Relaxed structures: amorphous Ge35Sb15Te50

A learned potential made each cell by melting and quenching, and DFT then relaxed it at 0 K.

A cell of the glass, with its volume free (Ge34Sb14Te48), relaxed in r2SCAN+rVV10:
96
Lattice="14.4923 0 0 0 14.4923 0 0 0 14.4923" pbc="T T T"
Te 7.597 13.5 0.06
Ge 1.527 0.204 0.383
Ge 4.169 8.739 0.385
Ge 3.969 1.145 0.838
Te 13.372 5.586 0.829
Te 6.847 2.952 0.875
Te 3.242 12.093 1.069
Ge 6.287 9.713 1.19
Te 10.902 13.094 1.207
Te 13.76 10.092 1.495
Ge 7.966 0.838 2.072
Ge 6.817 12.033 2.085
Te 2.534 7.906 2.205
Ge 13.074 12.455 2.459
Ge 0.382 14.171 2.507
Te 2.823 3.007 2.551
Te 13.337 1.773 2.798
Ge 7.806 4.608 2.846
Ge 13.743 7.484 2.829
Te 7.208 7.873 2.762
Ge 1.653 10.421 2.805
Te 10.399 3.738 2.959
Ge 4.879 4.72 3.218
Te 5.784 14.119 3.423
Te 11.269 8.013 3.814
Te 8.803 11.428 3.795
Sb 10.996 0.706 4.062
Te 2.033 13.609 4.425
Te 14.41 5.213 4.62
Te 6.484 3.061 4.792
Te 4.83 10.374 4.826
Ge 7.404 9.362 4.94
Te 12.311 12.624 4.948
Sb 11.071 5.506 5.148
Te 0.52 9.354 5.441
Te 3.593 5.917 5.486
Sb 7.816 13.613 5.539
Sb 14.365 2.459 5.743
Te 8.464 6.35 6.024
Sb 3.855 1.49 6.226
Ge 12.313 9.455 6.154
Te 11.681 2.051 6.637
Ge 8.463 3.761 6.639
Ge 5.569 12.376 6.606
Ge 0.426 13.776 6.562
Ge 0.554 6.461 6.988
Ge 3.09 3.935 7.214
Ge 4.68 9.149 7.249
Ge 0.754 11.308 7.247
Ge 5.511 6.633 7.384
Te 6.352 1.124 7.627
Te 12.454 7.205 7.765
Ge 12.376 14.108 7.923
Te 6.998 10.447 7.976
Te 9.8 12.955 8.088
Te 0.605 3.849 8.187
Te 2.497 0.172 8.309
Te 2.961 10.674 8.613
Te 13.275 11.034 8.949
Ge 9.112 1.74 9.236
Te 4.066 5.214 9.238
Te 7.695 4.08 9.3
Te 11.935 4.601 9.762
Ge 13.807 8.492 9.751
Sb 5.337 0.009 10.029
Ge 2.054 7.935 9.991
Te 13.064 0.74 10.303
Te 9.158 7.942 10.282
Sb 6.343 11.725 10.456
Ge 8.862 12.797 10.529
Ge 9.579 5.37 10.717
Ge 11.051 2.379 10.766
Te 4.989 8.434 10.852
Te 7.898 0.672 11.418
Sb 1.706 1.811 11.388
Sb 1.775 13.307 11.385
Te 1.232 5.768 11.74
Te 1.354 9.878 11.798
Te 10.834 11.711 11.896
Ge 6.047 6.186 11.974
Te 12.354 8.272 12.083
Ge 7.966 7.677 12.652
Ge 3.796 9.903 12.701
Te 4.023 2.673 12.91
Ge 8.469 4.175 12.931
Sb 4.237 12.568 12.908
Ge 11.704 5.469 13.051
Sb 12.065 13.936 13.149
Te 10.68 2.668 13.405
Sb 0.227 7.695 13.586
Te 7.883 10.112 13.629
Te 0.148 2.357 13.733
Sb 0.204 12.656 13.671
Sb 2.22 4.483 14.318
Te 4.941 6.248 14.418
Te 9.407 6.28 14.446

A cell of the glass, with its volume free (Ge35Sb16Te51), relaxed in r2SCAN+rVV10:
102
Lattice="14.8182 0 0 0 14.8182 0 0 0 14.8182" pbc="T T T"
Ge 6.701 4.98 0.097
Ge 9.828 9.825 0.112
Te 0.163 10.905 0.644
Te 10.768 3.248 0.668
Te 12.916 7.173 0.755
Ge 0.741 6.159 0.943
Ge 6.546 8.903 1.028
Ge 6.708 12.591 1.033
Te 14.025 0.235 1.249
Te 3.222 14.746 1.253
Te 4.832 7.018 1.81
Te 3.534 10.636 1.786
Te 7.267 0.185 1.875
Ge 12.942 12.248 1.884
Ge 9.649 13.896 2.301
Sb 9.886 5.607 2.361
Te 11.165 9.896 2.376
Sb 1.45 1.836 2.522
Te 7.571 3.918 2.563
Ge 2.171 5.945 3.119
Sb 6.155 10.887 3.053
Ge 2.472 12.906 3.169
Te 11.469 0.44 3.615
Te 4.255 2.721 3.662
Ge 6.233 5.886 3.812
Sb 9.426 11.648 3.83
Te 1.194 8.41 3.873
Te 14.789 4.636 4.045
Sb 13.468 7.088 4.386
Te 13.869 11.731 4.431
Te 8.25 7.428 4.546
Te 11.183 4.427 4.617
Te 4.736 12.881 4.722
Ge 6.017 0.465 4.977
Ge 3.983 5.616 5.025
Te 1.046 0.786 5.145
Sb 9.754 1.754 5.603
Sb 11.507 12.745 5.554
Ge 3.154 2.188 5.96
Te 4.67 8.056 6.098
Te 8.339 14.034 6.185
Ge 9.331 5.599 6.389
Ge 1.956 7.994 6.679
Te 10.681 9.996 6.681
Te 7.261 3.7 6.759
Ge 13.162 3.432 6.911
Ge 13.742 10.029 7.234
Te 1.849 10.679 7.221
Te 3.083 4.467 7.253
Te 13.877 7.233 7.283
Te 4.597 0.505 7.396
Te 11.79 1.142 7.468
Te 6.772 10.947 7.747
Te 11.143 4.631 8.57
Te 0.412 13.785 8.613
Te 8.037 7.059 8.722
Sb 4.926 7.1 8.846
Ge 9.203 10.395 8.812
Sb 7.303 14.053 8.925
Te 0.17 3.118 9.001
Ge 11.749 7.262 9.129
Ge 6.83 3.309 9.38
Ge 5.454 9.639 9.626
Ge 2.971 10.126 9.573
Te 2.171 7.638 9.755
Te 12.957 10.208 9.825
Te 8.774 1.62 10.044
Te 9.666 12.728 10.152
Sb 2.71 14.046 10.274
Sb 4.525 2.399 10.445
Ge 12.982 4.026 10.384
Ge 9.507 8.489 10.55
Ge 14.583 12.069 10.549
Ge 7.591 5.31 10.629
Ge 14.124 0.796 10.789
Te 13.392 6.489 11.192
Ge 7.186 9.487 11.458
Te 5.78 13.241 11.555
Sb 2.098 11.506 11.67
Te 5.585 6.317 12.036
Ge 7.93 11.789 12.001
Te 9.76 5.199 12.053
Te 1.649 1.112 12.239
Te 12.266 2.274 12.202
Ge 1.422 5.319 12.245
Ge 3.848 4.301 12.265
Te 13.279 13.407 12.374
Ge 5.362 1.143 12.799
Sb 8.103 1.123 12.765
Te 11.367 9.993 12.87
Te 5.35 9.615 13.448
Sb 13.974 8.916 13.588
Ge 8.613 3.561 13.832
Ge 12.584 4.627 13.83
Te 2.074 7.439 13.785
Sb 0.868 13.733 14.199
Sb 4.507 12.287 14.316
Ge 8.621 11.934 14.414
Te 0.376 3.82 14.452
Te 4.623 3.287 14.659
Te 8.525 7.545 14.73
Te 10.563 13.637 14.683

A cell of the glass, with its volume free (Ge34Sb14Te48), relaxed in r2SCAN+rVV10:
96
Lattice="14.4403 0 0 0 14.4403 0 0 0 14.4403" pbc="T T T"
Ge 9.695 9.618 0.084
Te 3.512 9.703 0.253
Sb 5.585 13.014 0.279
Ge 2.973 1.512 0.362
Ge 12.054 9.156 0.432
Te 1.835 13.585 0.446
Ge 3.459 5.703 0.493
Sb 9.794 12.291 0.495
Ge 5.689 4.522 0.581
Ge 6.054 8.556 0.552
Ge 9.345 6.215 0.893
Ge 2.202 3.748 1.354
Ge 14.19 4.145 1.39
Te 9.139 1.839 1.613
Te 5.211 1.167 1.748
Sb 2.103 7.737 1.7
Te 8.79 8.387 2.287
Te 7.619 12.505 2.273
Ge 8.976 4.37 2.519
Te 11.731 12.703 2.547
Ge 12.559 10.216 2.649
Te 13.397 6.274 2.736
Te 0.705 10.473 2.737
Te 13.092 2.251 2.935
Te 6.493 4.954 3.103
Ge 1.408 13.175 3.069
Sb 5.563 10.069 3.168
Ge 1.255 1.581 3.747
Te 2.457 3.966 3.943
Te 3.982 12.413 3.946
Te 3.843 7.914 4.114
Ge 12.747 4.434 4.47
Ge 9.463 11.213 4.575
Ge 10.236 4.334 4.7
Te 11.334 9.1 4.709
Ge 2.231 9.95 5.195
Te 7.196 0.108 5.389
Te 7.197 9.892 5.62
Sb 9.884 1.913 5.976
Te 8.672 5.996 6.006
Te 0.36 8.051 6.121
Ge 12.714 14.261 6.099
Sb 7.198 2.958 6.247
Te 0.584 1.594 6.344
Te 0.284 12.429 6.325
Sb 14.273 4.308 6.691
Sb 5.404 12.335 6.758
Te 10.522 12.292 6.906
Sb 13.084 10.129 7.009
Te 4.888 6.157 7.09
Ge 2.267 5.75 7.546
Te 3.776 0.109 7.736
Ge 8.664 14.183 7.663
Te 3.577 10.248 7.812
Te 11.234 7.738 8.194
Te 11.411 3.119 8.305
Ge 12.692 0.594 8.541
Sb 9.093 9.929 8.527
Ge 9.283 5.805 8.703
Ge 2.016 12.407 8.796
Ge 1.462 7.861 8.862
Te 7.042 2.945 9.078
Te 2.929 3.736 9.224
Te 7.128 12.37 9.268
Ge 9.379 1.733 9.642
Te 7.429 7.731 9.59
Sb 5.181 5.605 9.84
Te 14.028 6.056 9.81
Te 0.213 10.254 9.845
Te 0.462 0.791 9.927
Sb 5.105 0.146 10.309
Sb 5.217 10.356 10.551
Te 11.331 14.016 10.614
Ge 12.336 8.381 10.659
Te 10.379 10.542 10.997
Te 3.519 7.678 11.066
Sb 1.044 4.082 11.353
Te 3.502 12.454 11.464
Ge 12.256 2.194 11.558
Te 10.681 6.475 11.744
Ge 13.793 13.508 11.836
Te 9.569 2.943 12.108
Ge 8.794 8.62 12.221
Te 3.607 2.081 12.309
Ge 1.233 10.064 12.539
Ge 2.37 5.99 12.73
Te 7.243 14.239 12.8
Te 6.745 10.441 13.119
Te 0.386 7.623 13.361
Te 13.224 10.991 13.399
Ge 10.146 0.728 13.638
Te 12.855 4.452 13.646
Te 7.311 6.218 13.568
Te 13.011 0.856 13.815
Ge 11.56 6.693 14.221
Ge 6.917 2.214 14.277

A cell of the glass, with its volume free (Ge36Sb16Te52), relaxed in r2SCAN+rVV10:
104
Lattice="14.9443 0 0 0 14.9443 0 0 0 14.9443" pbc="T T T"
Ge 0.92 7.232 0.209
Ge 12.175 9.873 0.246
Ge 10.952 14.923 0.194
Sb 1.158 12.511 0.438
Ge 9.432 12.995 0.445
Ge 7.272 4.643 0.796
Ge 7.851 9.76 0.955
Te 11.867 3.628 1.055
Te 0.851 4.718 1.06
Ge 10.115 10.778 1.231
Te 8.064 1.951 1.25
Ge 14.214 10.728 1.404
Ge 13.775 1.486 1.501
Te 3.388 11.264 1.592
Te 8.753 7.37 1.919
Sb 7.333 13.562 2.089
Te 0.588 8.599 2.386
Sb 3.847 3.853 2.559
Ge 10.319 2.395 2.713
Te 1.075 14.221 2.686
Te 11.684 0.146 2.778
Ge 6.095 7.444 2.776
Te 4.338 0.996 2.927
Te 7.072 11.024 3.335
Te 6.43 4.847 3.484
Ge 14.85 5.035 3.505
Te 12.454 6.131 3.513
Te 13.251 11.848 3.572
Sb 10.402 11.442 3.805
Ge 3.231 12.88 3.781
Te 3.232 7.517 4.14
Sb 6.803 1.787 4.236
Ge 13.205 8.694 4.309
Te 14.579 2.596 4.362
Te 8.356 14.403 4.607
Ge 9.146 6.974 4.669
Te 9.899 2.949 5.236
Ge 1.266 6.233 5.252
Te 6.875 8.366 5.257
Ge 3.015 2.611 5.398
Te 10.695 9.097 5.436
Te 1.853 11.208 5.475
Sb 11.43 5.238 6.137
Sb 4.833 6.523 6.344
Te 1.987 0.287 6.456
Te 14.48 7.712 6.569
Te 5.443 2.356 6.738
Te 11.836 14.658 6.849
Sb 14.135 3.888 6.891
Te 5.284 12.937 6.983
Te 2.288 4.714 7.175
Sb 12.74 12.011 7.231
Ge 6.917 4.777 7.423
Te 8.91 11.453 7.513
Ge 3.204 11.196 7.722
Sb 14.582 1.253 8.199
Ge 4.011 0.071 8.332
Te 4.115 8.462 8.285
Ge 6.826 9.489 8.275
Te 8.129 0.506 8.388
Te 8.424 7.27 8.834
Sb 0.19 12.12 8.826
Te 10.073 3.996 8.853
Ge 7.149 12.993 9.057
Sb 1.144 7.409 9.153
Te 12.038 8.769 9.179
Ge 10.505 14.523 9.293
Sb 10.946 11.442 9.486
Te 5.338 4.721 9.579
Sb 11.9 1.948 9.652
Te 13.874 5.633 9.786
Ge 14.472 9.583 9.769
Te 1.484 2.439 10.085
Te 3.072 13.267 10.435
Ge 7.776 2.201 10.748
Ge 6.996 6.32 10.829
Te 5.969 10.503 10.75
Te 14.155 13.807 10.976
Ge 10.738 5.424 11.196
Ge 5.565 13.987 11.269
Ge 1.49 0.188 11.423
Ge 8.5 11.301 11.388
Te 5.116 1.748 11.542
Te 2.53 6.269 11.616
Te 12.106 3.175 12.243
Ge 6.589 8.361 12.227
Ge 14.441 9.427 12.21
Te 8.986 0.223 12.289
Sb 14.875 4.821 12.282
Te 8.354 4.834 12.548
Te 9.067 8.963 12.691
Te 1.913 10.248 12.906
Te 12.589 11.111 12.934
Ge 8.032 12.86 13.332
Ge 14.122 7.217 13.382
Ge 2.821 7.905 13.688
Te 5.407 13.017 13.853
Te 1.979 0.762 13.98
Ge 10.025 2.167 14.171
Sb 4.808 1.102 14.324
Te 13.424 14.727 14.317
Te 5.272 8.493 14.505
Te 11.93 7.299 14.744
Te 4.682 4.188 14.775

A cell of the glass, with its volume free (Ge34Sb14Te48), relaxed in r2SCAN+rVV10:
96
Lattice="14.4006 0 0 0 14.4006 0 0 0 14.4006" pbc="T T T"
Ge 11.275 3.333 0.053
Ge 8.482 9.311 0.057
Sb 13.324 7.208 0.216
Te 5.219 6.642 0.29
Ge 13.482 4.509 0.431
Te 5.105 13.025 0.573
Te 1.53 7.973 1.042
Ge 3.182 10.821 1.039
Sb 3.349 0.784 1.416
Ge 7.891 5.01 1.522
Te 1.238 12.789 1.531
Te 5.774 2.45 1.678
Te 8.607 11.434 1.702
Ge 9.752 1.168 1.77
Ge 8.277 7.57 1.834
Ge 12.662 13.233 2.248
Te 10.238 3.826 2.595
Te 2.565 4.113 2.586
Ge 7.491 0.688 2.806
Ge 14.291 4.237 2.755
Ge 4.685 6.815 2.962
Te 6.275 9.002 3.013
Te 12.888 10.639 2.993
Te 13.96 1.676 3.245
Sb 6.036 12.823 3.276
Te 10.183 7.806 3.633
Ge 2.085 7.048 3.88
Sb 10.273 10.653 3.949
Te 13.53 6.336 4.044
Te 10.546 14.088 3.953
Te 6.825 5.449 4.089
Te 3.876 0.096 4.229
Te 2.282 9.776 4.191
Ge 5.612 3.095 4.322
Ge 11.875 1.878 5.019
Ge 3.293 3.614 5.092
Te 7.573 1.66 5.267
Sb 0.992 14.313 5.473
Ge 4.009 11.231 5.747
Sb 7.528 9.966 6.062
Ge 8.891 7.489 6.168
Te 3.431 5.976 6.274
Sb 14.243 10.369 6.35
Te 10.103 4.275 6.602
Ge 2.262 2.03 6.721
Ge 12.453 5.764 6.815
Te 11.385 8.447 6.975
Sb 11.92 12.187 6.979
Te 12.981 0.416 7.174
Sb 8.136 13.366 7.211
Te 0.192 3.524 7.333
Te 1.905 12.181 7.336
Te 5.093 9.236 7.374
Te 5.388 13.536 7.832
Te 6.338 3.55 7.857
Ge 1.433 5.761 8.14
Te 8.553 10.853 8.623
Sb 4.052 2.094 8.903
Te 0.315 9.206 8.99
Te 9.157 0.805 9.112
Ge 9.718 4.882 9.124
Ge 5.624 5.79 9.207
Te 8.383 7.146 9.253
Ge 5.847 11.185 9.355
Te 12.193 5.479 9.773
Te 11.858 11.798 9.783
Te 1.25 0.619 9.948
Sb 12.099 8.326 10.007
Te 2.971 4.517 10.062
Ge 0.233 11.788 10.1
Sb 0.142 3.075 10.897
Ge 6.806 0.615 11.006
Te 3.529 11.957 11.192
Ge 10.259 13.737 11.156
Te 12.041 1.704 11.415
Ge 8.914 3.868 11.408
Te 5.738 8.817 11.407
Te 6.417 4.766 11.649
Sb 2.804 8.042 11.602
Te 7.674 12.547 11.878
Ge 7.919 7.139 11.994
Te 14.295 7.103 11.956
Ge 2.424 14.141 12.134
Te 10.098 9.562 12.541
Te 4.224 1.477 12.708
Te 14.273 11.014 12.748
Te 8.393 1.762 12.973
Ge 2.455 10.33 12.998
Te 10.181 5.462 13.117
Ge 0.396 13.573 13.532
Te 0.967 3.058 13.66
Ge 2.701 6.204 13.693
Ge 12.813 0.948 13.889
Te 11.381 12.941 14.065
Sb 5.745 9.474 14.208
Ge 8.778 13.684 14.237

A cell of the glass, with its volume free (Ge36Sb16Te52), relaxed in r2SCAN+rVV10:
104
Lattice="14.9358 0 0 0 14.9358 0 0 0 14.9358" pbc="T T T"
Ge 13.582 3.41 0.09
Te 1.16 5.36 0.131
Te 9.056 6.731 0.284
Te 8.816 14.27 0.425
Ge 11.09 12.469 0.451
Ge 14.81 10.292 0.626
Te 5.18 12.77 0.766
Ge 10.014 2.341 0.947
Ge 13.036 14.651 0.871
Te 3.541 2.165 1.009
Te 5.312 5.981 0.981
Te 13.067 8.251 0.952
Ge 8.518 10.398 1.71
Te 11.541 4.509 1.762
Ge 0.525 7.287 1.849
Ge 4.302 10.428 1.756
Te 14.739 1.635 2.001
Ge 7.538 12.63 1.979
Sb 6.444 8.895 2.638
Te 14.435 11.95 2.617
Ge 3.379 4.379 2.675
Ge 5.166 14.851 2.713
Te 7.721 3.443 2.768
Te 10.805 11.071 2.774
Te 10.952 0.706 3.142
Ge 12.386 8.149 3.597
Sb 12.737 2.911 3.834
Te 14.166 5.954 3.847
Te 2.971 7.472 3.982
Ge 3.579 11.147 3.999
Ge 5.546 4.049 4.121
Te 3.066 13.73 4.054
Te 7.293 13.555 4.36
Te 8.653 7.104 4.718
Sb 14.06 10.07 4.736
Sb 8.767 1.678 4.776
Te 1.839 3.48 4.887
Ge 1.785 9.74 4.948
Sb 5.906 10.36 5.174
Ge 6.406 5.964 5.529
Ge 1.265 6.021 5.671
Ge 4.883 7.901 5.812
Te 5.661 2.171 5.978
Te 10.363 3.689 6.118
Te 11.326 11.054 6.625
Te 13.897 1.429 6.682
Sb 4.631 14.102 6.694
Te 0.872 12.514 6.772
Ge 13.222 13.405 6.899
Te 10.053 14.503 7.046
Sb 3.363 3.222 7.327
Ge 8.74 7.38 7.347
Te 14.482 8.045 7.341
Ge 1.928 9.278 7.413
Te 2.238 0.604 7.459
Ge 11.432 1.726 7.513
Te 11.242 6.698 7.819
Te 7.075 5.48 8.053
Te 3.697 7.444 8.119
Ge 12.166 9.173 8.118
Te 7.948 9.724 8.113
Te 4.539 11.642 8.245
Ge 1.905 11.266 8.853
Te 6.722 14.267 8.999
Te 0.543 4.55 9.062
Ge 10.578 12.65 9.065
Te 7.648 1.948 9.349
Sb 14.63 1.869 9.607
Te 13.106 13.477 9.584
Te 11.751 2.201 10.104
Sb 13.464 7.098 10.518
Te 3.984 2.746 10.67
Ge 10.288 4.565 10.693
Ge 7.345 9.568 10.711
Te 11.964 9.596 10.668
Te 2.628 14.138 10.732
Sb 4.657 8.813 11.016
Sb 0.228 10.904 11.174
Ge 5.272 13.418 11.173
Ge 2.051 4.424 11.301
Te 8.707 7.34 11.322
Te 9.774 14.014 11.708
Ge 8.25 1.248 11.765
Ge 3.765 6.377 12.026
Te 0.72 8.21 11.979
Sb 5.858 4.697 12.064
Te 12.141 5.502 12.523
Sb 2.748 11.797 12.5
Te 0.532 2.48 12.58
Ge 2.957 1.051 12.746
Te 6.026 0.501 12.994
Te 9.066 3.438 12.956
Ge 7.785 12.839 13.193
Ge 10.609 7.872 13.289
Ge 7.04 6.833 13.541
Sb 14.376 14.103 13.484
Te 13.363 11.41 13.564
Te 5.718 9.242 13.661
Te 11.878 1.446 14.043
Te 9.356 10.636 14.106
Ge 3.232 6.838 14.449
Te 1.904 13.523 14.639
Sb 5.843 3.377 14.734
Sb 2.586 9.519 14.777
